Relaxed structures from a DFT study of (3-aminopropyl)triethoxysilane adsorbed on Si(100)-(2×1), with one H on each dimer atom

They can include metastable forms and reference structures, such as a clean host or a free molecule. Learned potentials proposed many of the starting structures, and made any amorphous part.

A slab (C9H71NO3Si113), relaxed in r2SCAN+rVV10 with the first 64 atoms held:
197
Lattice="15.3747 0 0 0 15.3747 0 0 0 34" pbc="T T F"
H 1.139 0 5.006
H 2.704 0 5.006
H 4.983 0 5.006
H 6.548 0 5.006
H 8.827 0 5.006
H 10.392 0 5.006
H 12.671 0 5.006
H 14.235 0 5.006
H 1.137 3.844 5
H 2.707 3.844 5
H 4.98 3.844 5
H 6.551 3.844 5
H 8.824 3.844 5
H 10.395 3.844 5
H 12.668 3.844 5
H 14.238 3.844 5
H 1.139 7.687 5.006
H 2.704 7.687 5.006
H 4.983 7.687 5.006
H 6.548 7.687 5.006
H 8.827 7.687 5.006
H 10.392 7.687 5.006
H 12.671 7.687 5.006
H 14.235 7.687 5.006
H 1.137 11.531 5
H 2.707 11.531 5
H 4.98 11.531 5
H 6.551 11.531 5
H 8.824 11.531 5
H 10.395 11.531 5
H 12.668 11.531 5
H 14.238 11.531 5
Si 0 0 5.928
Si 3.844 0 5.928
Si 7.687 0 5.928
Si 11.531 0 5.928
Si 0 3.844 5.928
Si 3.844 3.844 5.928
Si 7.687 3.844 5.928
Si 11.531 3.844 5.928
Si 0 7.687 5.928
Si 3.844 7.687 5.928
Si 7.687 7.687 5.928
Si 11.531 7.687 5.928
Si 0 11.531 5.928
Si 3.844 11.531 5.928
Si 7.687 11.531 5.928
Si 11.531 11.531 5.928
Si 0 1.922 7.287
Si 3.844 1.922 7.287
Si 7.687 1.922 7.287
Si 11.531 1.922 7.287
Si 0 5.766 7.287
Si 3.844 5.766 7.287
Si 7.687 5.766 7.287
Si 11.531 5.766 7.287
Si 0 9.609 7.287
Si 3.844 9.609 7.287
Si 7.687 9.609 7.287
Si 11.531 9.609 7.287
Si 0 13.453 7.287
Si 3.844 13.453 7.287
Si 7.687 13.453 7.287
Si 11.531 13.453 7.287
Si 1.921 1.956 8.642
Si 5.767 1.953 8.646
Si 9.608 1.953 8.646
Si 13.454 1.955 8.642
Si 1.921 5.733 8.643
Si 5.766 5.733 8.646
Si 9.608 5.732 8.646
Si 13.454 5.732 8.643
Si 1.922 9.641 8.643
Si 5.767 9.644 8.646
Si 9.608 9.644 8.646
Si 13.453 9.642 8.643
Si 1.921 13.419 8.642
Si 5.767 13.421 8.647
Si 9.607 13.421 8.646
Si 13.454 13.419 8.642
Si 1.921 0.001 9.912
Si 5.77 0 9.924
Si 9.604 0 9.925
Si 13.454 0 9.912
Si 1.922 7.687 9.918
Si 5.767 7.689 9.919
Si 9.608 7.688 9.919
Si 13.454 7.687 9.916
Si 1.921 3.845 10.084
Si 5.766 3.842 10.086
Si 9.608 3.842 10.088
Si 13.454 3.844 10.082
Si 1.922 11.53 10.083
Si 5.769 11.533 10.091
Si 9.606 11.532 10.089
Si 13.453 11.53 10.084
Si 0 0.001 11.229
Si 3.841 0.002 11.226
Si 11.535 0 11.226
Si 0 7.687 11.234
Si 3.844 7.687 11.233
Si 7.688 7.69 11.239
Si 11.533 7.685 11.231
Si 7.686 0 11.254
Si -0.001 3.842 11.486
Si 3.842 3.843 11.483
Si 7.685 3.836 11.492
Si 11.535 3.839 11.482
Si 0 11.531 11.484
Si 3.843 11.532 11.483
Si 7.689 11.539 11.502
Si 11.531 11.533 11.485
Si 3.845 1.812 12.719
Si 11.528 1.81 12.719
Si 15.372 1.81 12.726
Si 0 5.873 12.726
Si 3.843 5.873 12.725
Si 7.686 5.871 12.725
Si 11.535 5.869 12.721
Si 0 9.501 12.726
Si 3.843 9.501 12.725
Si 7.689 9.503 12.737
Si 11.535 9.5 12.721
Si 0 13.563 12.721
Si 3.843 13.564 12.716
Si 11.526 13.565 12.72
Si 7.688 1.813 12.752
Si 7.691 13.566 12.76
Si 1.923 1.204 13.938
Si 13.448 1.2 13.943
Si 1.922 6.482 13.945
Si 5.765 6.48 13.946
Si 9.612 6.472 13.939
Si 13.453 6.482 13.945
Si 1.922 8.891 13.945
Si 5.762 8.889 13.948
Si 9.617 8.877 13.939
Si 13.453 8.89 13.945
Si 1.923 14.171 13.937
Si 13.451 14.165 13.937
Si 5.754 1.208 13.959
Si 9.619 1.212 13.96
Si 5.75 14.175 13.953
Si 9.623 14.185 13.965
H 1.925 1.736 15.335
H 13.45 1.739 15.336
H 5.698 1.778 15.338
H 9.677 1.788 15.331
H 1.922 5.948 15.34
H 5.764 5.946 15.341
H 9.613 5.942 15.336
H 13.452 5.947 15.339
H 1.923 9.425 15.34
H 5.748 9.419 15.344
H 9.641 9.388 15.341
H 13.449 9.426 15.339
H 1.925 13.636 15.333
H 5.683 13.606 15.333
H 9.687 13.644 15.348
H 13.457 13.613 15.325
H 7.688 12.079 16.1
H 10.081 11.528 16.503
H 7.843 10.403 16.634
N 7.547 15.282 16.585
H 6.545 15.365 16.718
H 7.792 14.311 16.75
C 7.974 11.442 16.942
H 11.651 14.959 16.985
H 8.134 1.8 17.225
H 9.323 0.531 17.444
C 9.409 11.693 17.35
C 8.258 0.758 17.538
H 13.325 15.217 17.498
H 7.292 11.636 17.773
O 9.6 13.048 17.764
C 12.281 15.322 17.8
H 12.071 1.006 17.957
H 9.706 11.018 18.157
H 12.202 13.469 18.9
C 7.833 0.63 19.002
H 6.817 1.028 19.114
H 7.081 13.966 19.134
C 12.013 14.536 19.065
Si 9.475 13.652 19.276
O 10.666 14.741 19.501
H 8.489 1.272 19.597
C 7.887 14.575 19.562
H 12.668 14.869 19.874
O 9.609 12.348 20.257
H 7.685 14.603 20.638
C 9.566 12.435 21.68
H 7.423 12.268 21.839
H 8.283 10.724 21.89
H 9.612 13.483 22.003
H 10.462 11.94 22.067
C 8.318 11.766 22.21
H 8.302 11.795 23.302

A slab (C9H71NO3Si113), relaxed in r2SCAN+rVV10 with the first 64 atoms held:
197
Lattice="15.3747 0 0 0 15.3747 0 0 0 34" pbc="T T F"
H 1.139 0 5.006
H 2.704 0 5.006
H 4.983 0 5.006
H 6.548 0 5.006
H 8.827 0 5.006
H 10.392 0 5.006
H 12.671 0 5.006
H 14.235 0 5.006
H 1.137 3.844 5
H 2.707 3.844 5
H 4.98 3.844 5
H 6.551 3.844 5
H 8.824 3.844 5
H 10.395 3.844 5
H 12.668 3.844 5
H 14.238 3.844 5
H 1.139 7.687 5.006
H 2.704 7.687 5.006
H 4.983 7.687 5.006
H 6.548 7.687 5.006
H 8.827 7.687 5.006
H 10.392 7.687 5.006
H 12.671 7.687 5.006
H 14.235 7.687 5.006
H 1.137 11.531 5
H 2.707 11.531 5
H 4.98 11.531 5
H 6.551 11.531 5
H 8.824 11.531 5
H 10.395 11.531 5
H 12.668 11.531 5
H 14.238 11.531 5
Si 0 0 5.928
Si 3.844 0 5.928
Si 7.687 0 5.928
Si 11.531 0 5.928
Si 0 3.844 5.928
Si 3.844 3.844 5.928
Si 7.687 3.844 5.928
Si 11.531 3.844 5.928
Si 0 7.687 5.928
Si 3.844 7.687 5.928
Si 7.687 7.687 5.928
Si 11.531 7.687 5.928
Si 0 11.531 5.928
Si 3.844 11.531 5.928
Si 7.687 11.531 5.928
Si 11.531 11.531 5.928
Si 0 1.922 7.287
Si 3.844 1.922 7.287
Si 7.687 1.922 7.287
Si 11.531 1.922 7.287
Si 0 5.766 7.287
Si 3.844 5.766 7.287
Si 7.687 5.766 7.287
Si 11.531 5.766 7.287
Si 0 9.609 7.287
Si 3.844 9.609 7.287
Si 7.687 9.609 7.287
Si 11.531 9.609 7.287
Si 0 13.453 7.287
Si 3.844 13.453 7.287
Si 7.687 13.453 7.287
Si 11.531 13.453 7.287
Si 1.922 1.956 8.646
Si 5.765 1.957 8.646
Si 9.609 1.955 8.644
Si 13.454 1.956 8.645
Si 1.922 5.731 8.646
Si 5.765 5.731 8.646
Si 9.609 5.732 8.643
Si 13.454 5.731 8.645
Si 1.922 9.639 8.644
Si 5.766 9.639 8.643
Si 9.609 9.643 8.642
Si 13.453 9.639 8.642
Si 1.922 13.422 8.644
Si 5.766 13.421 8.644
Si 9.608 13.421 8.643
Si 13.453 13.421 8.642
Si 1.921 0.001 9.921
Si 5.765 0.001 9.918
Si 9.606 0.001 9.918
Si 13.454 0 9.917
Si 1.921 7.686 9.921
Si 5.764 7.686 9.92
Si 9.609 7.689 9.914
Si 13.457 7.686 9.918
Si 1.921 3.843 10.093
Si 5.762 3.843 10.092
Si 9.609 3.843 10.086
Si 13.459 3.843 10.091
Si 1.924 11.53 10.081
Si 5.768 11.529 10.08
Si 9.608 11.532 10.082
Si 13.451 11.53 10.078
Si 3.845 0.001 11.235
Si 7.686 0.002 11.237
Si 15.372 0.002 11.237
Si 0 7.68 11.24
Si 3.843 7.685 11.237
Si 7.69 7.687 11.231
Si 11.532 7.691 11.227
Si 11.53 15.373 11.23
Si 0.003 3.843 11.504
Si 3.84 3.845 11.499
Si 7.688 3.844 11.489
Si 11.533 3.843 11.485
Si 3.849 11.527 11.478
Si 7.687 11.531 11.484
Si 11.53 11.531 11.479
Si 15.372 11.527 11.475
Si 0.004 1.809 12.743
Si 3.839 1.809 12.736
Si 7.685 1.814 12.735
Si 11.528 1.811 12.723
Si 0.009 5.874 12.749
Si 3.84 5.878 12.738
Si 7.689 5.876 12.725
Si 11.529 5.878 12.718
Si 0.003 9.503 12.719
Si 3.847 9.503 12.724
Si 7.688 9.501 12.723
Si 11.53 9.504 12.72
Si 3.849 13.553 12.716
Si 7.686 13.561 12.726
Si 11.529 13.558 12.721
Si 15.372 13.551 12.715
Si 1.922 1.168 13.948
Si 9.61 1.199 13.946
Si 13.446 1.187 13.94
Si 5.77 6.483 13.945
Si 9.612 6.488 13.94
Si 13.445 6.501 13.935
Si 1.924 8.902 13.94
Si 5.768 8.89 13.943
Si 9.61 8.895 13.942
Si 13.454 8.906 13.938
Si 1.923 14.143 13.929
Si 5.764 14.166 13.946
Si 9.609 14.166 13.944
Si 13.453 14.155 13.94
Si 5.761 1.2 13.952
Si 1.925 6.495 13.97
H 9.622 1.727 15.342
H 13.422 1.705 15.344
H 5.784 5.944 15.332
H 9.634 5.957 15.335
H 13.412 5.987 15.34
H 5.772 9.428 15.337
H 9.612 9.429 15.337
H 13.451 9.435 15.335
H 1.918 9.454 15.329
H 1.923 13.605 15.323
H 5.762 13.628 15.339
H 9.611 13.631 15.338
H 13.451 13.624 15.335
H 1.928 1.638 15.357
H 5.759 1.729 15.35
H 1.937 6.001 15.373
H 14.952 4.572 15.729
H 7.403 3.909 15.842
H 15.167 2.974 15.896
N 0.253 3.871 16.015
H 2.927 3.586 16.169
H 3.77 7.545 16.205
C 7.69 3.998 16.892
H 8.117 4.991 17.045
H 8.458 3.252 17.104
C 3.042 3.364 17.236
H 3.675 2.47 17.29
C 3.978 7.407 17.274
C 0.59 4.057 17.432
H 5.064 7.319 17.383
O 5.536 4.82 17.53
H 1.337 2.061 17.571
H 6.051 2.809 17.621
H 0.957 5.081 17.558
O 3.341 6.209 17.699
H 3.877 9.512 17.693
C 6.495 3.798 17.793
C 1.668 3.068 17.856
Si 3.978 4.746 18.036
H 2.356 8.643 17.955
H 15.094 3.941 18.093
C 3.441 8.581 18.06
H 6.792 3.845 18.847
H 1.745 3.068 18.946
H 3.679 8.48 19.12
O 3.901 4.463 19.647
H 4.913 6.218 20.129
H 2.454 6.583 20.432
C 4.277 5.456 20.599
C 3.048 6.096 21.207
H 4.878 4.961 21.367
H 2.429 5.341 21.693
H 3.331 6.844 21.952

A slab (C9H71NO3Si113), relaxed in r2SCAN+rVV10 with the first 64 atoms held:
197
Lattice="15.3747 0 0 0 15.3747 0 0 0 34" pbc="T T F"
H 1.139 0 5.006
H 2.704 0 5.006
H 4.983 0 5.006
H 6.548 0 5.006
H 8.827 0 5.006
H 10.392 0 5.006
H 12.671 0 5.006
H 14.235 0 5.006
H 1.137 3.844 5
H 2.707 3.844 5
H 4.98 3.844 5
H 6.551 3.844 5
H 8.824 3.844 5
H 10.395 3.844 5
H 12.668 3.844 5
H 14.238 3.844 5
H 1.139 7.687 5.006
H 2.704 7.687 5.006
H 4.983 7.687 5.006
H 6.548 7.687 5.006
H 8.827 7.687 5.006
H 10.392 7.687 5.006
H 12.671 7.687 5.006
H 14.235 7.687 5.006
H 1.137 11.531 5
H 2.707 11.531 5
H 4.98 11.531 5
H 6.551 11.531 5
H 8.824 11.531 5
H 10.395 11.531 5
H 12.668 11.531 5
H 14.238 11.531 5
Si 0 0 5.928
Si 3.844 0 5.928
Si 7.687 0 5.928
Si 11.531 0 5.928
Si 0 3.844 5.928
Si 3.844 3.844 5.928
Si 7.687 3.844 5.928
Si 11.531 3.844 5.928
Si 0 7.687 5.928
Si 3.844 7.687 5.928
Si 7.687 7.687 5.928
Si 11.531 7.687 5.928
Si 0 11.531 5.928
Si 3.844 11.531 5.928
Si 7.687 11.531 5.928
Si 11.531 11.531 5.928
Si 0 1.922 7.287
Si 3.844 1.922 7.287
Si 7.687 1.922 7.287
Si 11.531 1.922 7.287
Si 0 5.766 7.287
Si 3.844 5.766 7.287
Si 7.687 5.766 7.287
Si 11.531 5.766 7.287
Si 0 9.609 7.287
Si 3.844 9.609 7.287
Si 7.687 9.609 7.287
Si 11.531 9.609 7.287
Si 0 13.453 7.287
Si 3.844 13.453 7.287
Si 7.687 13.453 7.287
Si 11.531 13.453 7.287
Si 1.923 1.955 8.647
Si 5.765 1.955 8.646
Si 9.609 1.955 8.644
Si 13.452 1.956 8.643
Si 1.923 5.73 8.646
Si 5.764 5.73 8.647
Si 9.609 5.732 8.644
Si 13.453 5.731 8.645
Si 1.922 9.64 8.645
Si 5.765 9.643 8.644
Si 9.61 9.644 8.641
Si 13.453 9.639 8.643
Si 1.923 13.422 8.644
Si 5.765 13.423 8.646
Si 9.61 13.422 8.642
Si 13.452 13.418 8.642
Si 1.926 0 9.922
Si 5.762 0.002 9.924
Si 9.609 0.001 9.917
Si 13.45 -0.001 9.912
Si 1.922 7.684 9.92
Si 5.766 7.687 9.917
Si 9.611 7.689 9.913
Si 13.456 7.685 9.92
Si 1.925 3.842 10.094
Si 5.762 3.841 10.093
Si 9.609 3.843 10.087
Si 13.455 3.844 10.088
Si 1.923 11.532 10.081
Si 5.766 11.532 10.083
Si 9.611 11.533 10.08
Si 13.451 11.528 10.08
Si 7.688 0.001 11.232
Si 11.531 0 11.233
Si 0.002 7.681 11.241
Si 3.846 7.687 11.235
Si 7.691 7.691 11.229
Si 11.531 7.689 11.231
Si 15.37 15.371 11.223
Si 3.844 0.002 11.25
Si 0.001 3.84 11.493
Si 3.844 3.834 11.506
Si 7.687 3.842 11.489
Si 11.532 3.841 11.488
Si 3.844 11.537 11.483
Si 7.692 11.537 11.479
Si 11.531 11.533 11.482
Si 15.373 11.528 11.477
Si 0.005 1.802 12.721
Si 7.682 1.81 12.729
Si 11.531 1.811 12.731
Si 0.005 5.869 12.742
Si 3.849 5.876 12.733
Si 7.693 5.879 12.721
Si 11.53 5.876 12.723
Si 0.002 9.502 12.724
Si 3.843 9.507 12.719
Si 7.694 9.508 12.717
Si 11.531 9.503 12.723
Si 0.005 13.556 12.709
Si 3.846 13.558 12.738
Si 7.684 13.562 12.722
Si 11.532 13.561 12.725
Si 3.836 1.805 12.764
Si 9.606 1.201 13.945
Si 13.458 1.193 13.939
Si 5.776 6.511 13.933
Si 9.611 6.488 13.944
Si 13.447 6.492 13.943
Si 1.925 8.899 13.945
Si 5.769 8.913 13.932
Si 9.61 8.896 13.943
Si 13.453 8.899 13.942
Si 1.917 14.143 13.95
Si 9.607 14.167 13.941
Si 13.461 14.161 13.936
Si 1.905 1.173 13.964
Si 5.771 1.185 13.96
Si 1.932 6.491 13.954
Si 5.769 14.156 13.961
H 1.833 1.733 15.341
H 5.817 1.727 15.348
H 9.606 1.734 15.341
H 13.465 1.716 15.34
H 5.801 6.018 15.339
H 9.609 5.952 15.339
H 13.42 5.972 15.343
H 1.926 9.437 15.339
H 5.771 9.441 15.329
H 9.609 9.432 15.337
H 13.451 9.43 15.337
H 1.866 13.532 15.305
H 5.811 13.593 15.341
H 9.607 13.633 15.336
H 13.464 13.628 15.332
H 1.953 5.969 15.353
H 4.511 3.964 15.649
H 0.337 3.265 16.258
H 0.026 4.999 16.296
N 3.76 0.121 16.633
H 3.64 1.129 16.585
C 4.354 4.066 16.729
H 13.336 3.762 16.878
C 0.084 4.104 16.92
H 3.931 5.062 16.903
H 4.709 15.347 16.958
O 3.409 3.059 17.101
H 1.867 14.738 17.079
H 6.391 4.622 17.155
H 6.059 2.892 17.313
C 5.652 3.889 17.486
C 14.137 3.859 17.613
C 2.817 14.924 17.594
H 0.865 1.302 17.783
O 1.122 4.322 17.875
H 3.199 13.941 17.886
H 14.169 2.942 18.206
Si 2.283 3.241 18.272
H 13.899 4.693 18.275
C 1.558 1.562 18.593
H 5.484 4.016 18.556
C 2.508 0.372 18.849
H 3.443 0.703 19.314
H 0.919 1.712 19.472
O 3.036 3.887 19.567
H 2.032 15.07 19.568
H 2.039 5.648 19.978
C 2.455 4.787 20.509
H 0.534 3.829 20.739
H 3.275 5.14 21.139
C 1.387 4.124 21.353
H 1.784 3.239 21.853
H 1.025 4.819 22.115

A slab (C9H71NO3Si113), relaxed in r2SCAN+rVV10 with the first 64 atoms held:
197
Lattice="15.3747 0 0 0 15.3747 0 0 0 34" pbc="T T F"
H 1.139 0 5.006
H 2.704 0 5.006
H 4.983 0 5.006
H 6.548 0 5.006
H 8.827 0 5.006
H 10.392 0 5.006
H 12.671 0 5.006
H 14.235 0 5.006
H 1.137 3.844 5
H 2.707 3.844 5
H 4.98 3.844 5
H 6.551 3.844 5
H 8.824 3.844 5
H 10.395 3.844 5
H 12.668 3.844 5
H 14.238 3.844 5
H 1.139 7.687 5.006
H 2.704 7.687 5.006
H 4.983 7.687 5.006
H 6.548 7.687 5.006
H 8.827 7.687 5.006
H 10.392 7.687 5.006
H 12.671 7.687 5.006
H 14.235 7.687 5.006
H 1.137 11.531 5
H 2.707 11.531 5
H 4.98 11.531 5
H 6.551 11.531 5
H 8.824 11.531 5
H 10.395 11.531 5
H 12.668 11.531 5
H 14.238 11.531 5
Si 0 0 5.928
Si 3.844 0 5.928
Si 7.687 0 5.928
Si 11.531 0 5.928
Si 0 3.844 5.928
Si 3.844 3.844 5.928
Si 7.687 3.844 5.928
Si 11.531 3.844 5.928
Si 0 7.687 5.928
Si 3.844 7.687 5.928
Si 7.687 7.687 5.928
Si 11.531 7.687 5.928
Si 0 11.531 5.928
Si 3.844 11.531 5.928
Si 7.687 11.531 5.928
Si 11.531 11.531 5.928
Si 0 1.922 7.287
Si 3.844 1.922 7.287
Si 7.687 1.922 7.287
Si 11.531 1.922 7.287
Si 0 5.766 7.287
Si 3.844 5.766 7.287
Si 7.687 5.766 7.287
Si 11.531 5.766 7.287
Si 0 9.609 7.287
Si 3.844 9.609 7.287
Si 7.687 9.609 7.287
Si 11.531 9.609 7.287
Si 0 13.453 7.287
Si 3.844 13.453 7.287
Si 7.687 13.453 7.287
Si 11.531 13.453 7.287
Si 1.923 1.956 8.647
Si 5.765 1.956 8.647
Si 9.609 1.958 8.644
Si 13.453 1.956 8.644
Si 1.922 5.729 8.646
Si 5.766 5.73 8.648
Si 9.608 5.731 8.645
Si 13.453 5.732 8.645
Si 1.921 9.64 8.643
Si 5.765 9.64 8.644
Si 9.61 9.641 8.64
Si 13.453 9.64 8.643
Si 1.921 13.423 8.643
Si 5.766 13.423 8.645
Si 9.609 13.424 8.642
Si 13.454 13.421 8.643
Si 1.924 0.002 9.921
Si 5.764 0.002 9.922
Si 9.607 0.004 9.916
Si 13.454 0.001 9.916
Si 1.922 7.685 9.918
Si 5.766 7.686 9.921
Si 9.608 7.688 9.915
Si 13.455 7.686 9.918
Si 1.926 3.842 10.095
Si 5.765 3.842 10.095
Si 9.603 3.844 10.092
Si 13.455 3.843 10.089
Si 1.919 11.532 10.077
Si 5.764 11.531 10.08
Si 9.612 11.532 10.075
Si 13.454 11.53 10.081
Si -0.001 0.005 11.234
Si 3.843 0 11.242
Si 7.689 0.01 11.236
Si 11.531 -0.002 11.228
Si 0.002 7.685 11.236
Si 3.842 7.684 11.235
Si 7.69 7.686 11.236
Si 11.53 7.69 11.229
Si 0.001 3.841 11.496
Si 3.847 3.838 11.505
Si 7.684 3.842 11.505
Si 11.529 3.844 11.486
Si 0 11.53 11.48
Si 3.837 11.533 11.476
Si 7.692 11.533 11.47
Si 11.531 11.532 11.478
Si 0.005 1.809 12.74
Si 3.846 1.803 12.748
Si 11.533 1.81 12.722
Si 0.002 5.874 12.735
Si 3.849 5.877 12.738
Si 7.683 5.879 12.74
Si 11.531 5.878 12.722
Si 0.002 9.503 12.724
Si 3.838 9.508 12.715
Si 7.69 9.511 12.713
Si 11.531 9.505 12.72
Si 3.841 13.553 12.725
Si 7.69 13.558 12.707
Si 11.532 13.559 12.72
Si 15.373 13.56 12.717
Si 7.676 1.811 12.751
Si 9.615 1.187 13.938
Si 13.449 1.196 13.945
Si 5.767 6.521 13.947
Si 9.613 6.499 13.94
Si 13.449 6.495 13.942
Si 1.923 8.896 13.945
Si 5.764 8.921 13.926
Si 9.608 8.905 13.939
Si 13.452 8.901 13.94
Si 5.772 14.144 13.932
Si 1.915 14.159 13.942
Si 9.607 14.156 13.936
Si 13.453 14.164 13.94
Si 1.923 1.194 13.967
Si 5.762 1.178 13.976
Si 1.925 6.487 13.951
H 9.642 1.703 15.342
H 13.427 1.721 15.341
H 1.926 5.956 15.347
H 9.634 5.978 15.343
H 13.43 5.975 15.34
H 1.925 9.435 15.339
H 9.61 9.438 15.335
H 13.45 9.434 15.335
H 5.765 9.459 15.32
H 1.892 13.604 15.328
H 5.801 13.57 15.309
H 9.605 13.623 15.331
H 13.453 13.627 15.333
H 1.92 1.718 15.363
H 5.742 1.665 15.382
H 5.772 6.055 15.355
H 7.979 3.062 15.766
H 0.012 3.869 15.848
H 7.893 4.669 15.956
N 7.359 3.811 16.053
H 4.69 4.179 16.208
H 3.953 15.124 16.297
C 15.136 3.84 16.912
H 14.324 4.546 17.094
H 14.784 2.835 17.15
H 4.038 5.446 17.224
C 4.582 4.493 17.252
C 4.016 14.864 17.356
O 1.976 3.207 17.523
C 6.979 3.633 17.46
H 1.342 5.183 17.494
H 3.516 13.905 17.503
H 6.531 2.64 17.565
H 6.372 5.676 17.593
H 5.07 14.755 17.615
C 0.967 4.184 17.752
H 2.324 0.709 17.901
C 5.971 4.696 17.879
O 4.092 1.784 18.009
Si 3.493 3.296 18.14
H 7.843 3.672 18.139
C 3.371 0.568 18.191
H 0.705 4.199 18.817
H 5.892 4.707 18.97
H 3.395 0.293 19.253
O 3.42 3.816 19.693
H 2.094 2.325 20.288
C 2.793 3.053 20.721
H 4.425 1.668 20.964
H 2.203 3.745 21.329
C 3.831 2.352 21.572
H 4.505 3.082 22.021
H 3.352 1.783 22.371

A slab (C9H71NO3Si113), relaxed in r2SCAN+rVV10 with the first 64 atoms held:
197
Lattice="15.3747 0 0 0 15.3747 0 0 0 34" pbc="T T F"
H 1.139 0 5.006
H 2.704 0 5.006
H 4.983 0 5.006
H 6.548 0 5.006
H 8.827 0 5.006
H 10.392 0 5.006
H 12.671 0 5.006
H 14.235 0 5.006
H 1.137 3.844 5
H 2.707 3.844 5
H 4.98 3.844 5
H 6.551 3.844 5
H 8.824 3.844 5
H 10.395 3.844 5
H 12.668 3.844 5
H 14.238 3.844 5
H 1.139 7.687 5.006
H 2.704 7.687 5.006
H 4.983 7.687 5.006
H 6.548 7.687 5.006
H 8.827 7.687 5.006
H 10.392 7.687 5.006
H 12.671 7.687 5.006
H 14.235 7.687 5.006
H 1.137 11.531 5
H 2.707 11.531 5
H 4.98 11.531 5
H 6.551 11.531 5
H 8.824 11.531 5
H 10.395 11.531 5
H 12.668 11.531 5
H 14.238 11.531 5
Si 0 0 5.928
Si 3.844 0 5.928
Si 7.687 0 5.928
Si 11.531 0 5.928
Si 0 3.844 5.928
Si 3.844 3.844 5.928
Si 7.687 3.844 5.928
Si 11.531 3.844 5.928
Si 0 7.687 5.928
Si 3.844 7.687 5.928
Si 7.687 7.687 5.928
Si 11.531 7.687 5.928
Si 0 11.531 5.928
Si 3.844 11.531 5.928
Si 7.687 11.531 5.928
Si 11.531 11.531 5.928
Si 0 1.922 7.287
Si 3.844 1.922 7.287
Si 7.687 1.922 7.287
Si 11.531 1.922 7.287
Si 0 5.766 7.287
Si 3.844 5.766 7.287
Si 7.687 5.766 7.287
Si 11.531 5.766 7.287
Si 0 9.609 7.287
Si 3.844 9.609 7.287
Si 7.687 9.609 7.287
Si 11.531 9.609 7.287
Si 0 13.453 7.287
Si 3.844 13.453 7.287
Si 7.687 13.453 7.287
Si 11.531 13.453 7.287
Si 1.922 1.956 8.643
Si 5.766 1.959 8.646
Si 13.451 1.96 8.647
Si 1.922 5.733 8.643
Si 5.767 5.731 8.647
Si 13.451 5.732 8.649
Si 1.922 9.646 8.638
Si 5.766 9.63 8.645
Si 9.609 9.637 8.645
Si 13.452 9.634 8.645
Si 1.922 13.423 8.642
Si 5.762 13.418 8.637
Si 9.609 13.419 8.641
Si 13.455 13.423 8.64
Si 9.61 1.964 8.65
Si 9.61 5.734 8.651
Si 1.918 0.002 9.918
Si 9.607 0.001 9.912
Si 13.451 0.003 9.916
Si 1.926 7.693 9.908
Si 5.782 7.678 9.931
Si 9.61 7.686 9.93
Si 13.443 7.681 9.931
Si 5.757 15.373 9.908
Si 1.921 3.843 10.086
Si 5.772 3.845 10.095
Si 13.444 3.846 10.099
Si 9.613 3.85 10.107
Si 1.923 11.534 10.078
Si 5.758 11.527 10.067
Si 9.609 11.53 10.077
Si 13.46 11.532 10.069
Si 3.84 0 11.233
Si 11.527 -0.001 11.231
Si 15.371 0.004 11.235
Si 0.006 7.698 11.222
Si 3.845 7.692 11.225
Si 7.678 15.365 11.217
Si 7.701 7.685 11.263
Si 11.523 7.7 11.259
Si -0.001 3.848 11.489
Si 3.844 3.844 11.488
Si 7.69 3.86 11.514
Si 11.531 3.871 11.527
Si 0.003 11.535 11.475
Si 3.843 11.528 11.477
Si 7.672 11.517 11.458
Si 11.544 11.528 11.46
Si 3.841 1.812 12.729
Si 7.677 1.795 12.716
Si 11.522 1.801 12.738
Si 15.369 1.816 12.732
Si 0.016 5.888 12.713
Si 3.843 5.881 12.716
Si 0.007 9.511 12.716
Si 3.85 9.503 12.721
Si 7.707 9.517 12.726
Si 11.521 9.53 12.725
Si 7.668 13.537 12.69
Si 11.541 13.544 12.703
Si -0.002 13.561 12.722
Si 3.838 13.556 12.719
Si 7.718 5.89 12.787
Si 11.519 5.92 12.79
Si 9.586 1.101 13.917
Si 1.919 1.2 13.947
Si 5.762 1.182 13.941
Si 1.929 6.493 13.94
Si 5.756 6.498 13.935
Si 13.488 6.524 13.933
Si 1.927 8.901 13.938
Si 5.777 8.906 13.936
Si 9.617 8.862 13.912
Si 13.455 8.928 13.931
Si 9.598 14.089 13.903
Si 1.919 14.167 13.943
Si 5.764 14.152 13.933
Si 13.449 14.158 13.943
Si 13.449 1.191 13.951
H 9.664 3.708 14.133
Si 9.602 6.364 14.161
H 11.845 4.137 14.908
N 9.768 4.351 14.918
H 9.538 1.566 15.332
H 1.922 1.732 15.344
H 5.771 1.696 15.343
H 1.924 5.955 15.334
H 5.704 5.969 15.329
H 13.547 6.005 15.332
H 1.925 9.436 15.333
H 5.76 9.433 15.334
H 9.614 9.471 15.283
H 13.472 9.456 15.329
H 1.92 13.631 15.337
H 5.774 13.615 15.327
H 9.586 13.568 15.303
H 13.444 13.62 15.337
H 13.45 1.719 15.351
H 8.975 4.155 15.537
C 11.029 4.006 15.625
H 9.384 6.614 15.626
H 11.008 2.95 15.902
H 6.112 3.656 16.506
H 11.557 5.87 16.569
H 11.309 0.053 16.666
C 11.321 4.843 16.862
O 7.984 3.279 17.194
H 7.135 5.858 17.18
H 12.243 4.426 17.276
H 8.976 0.517 17.422
C 6.657 3.767 17.446
H 9.514 5.658 17.743
H 10.742 14.149 17.748
C 11.005 15.207 17.691
C 6.633 5.21 17.902
O 10.221 2.067 18.005
C 10.243 4.868 17.961
H 5.599 5.55 17.991
C 9.83 0.692 18.088
H 6.183 3.121 18.19
H 11.856 0.018 18.347
Si 9.232 3.336 18.255
H 10.717 5.17 18.901
H 7.113 5.324 18.876
H 9.509 0.469 19.112
O 8.548 3.297 19.741
H 10.386 3.154 20.713
C 9.319 3.271 20.943
H 9.4 5.412 21.186
H 9.012 2.388 21.511
C 9.08 4.531 21.745
H 8.019 4.637 21.974
H 9.637 4.497 22.683
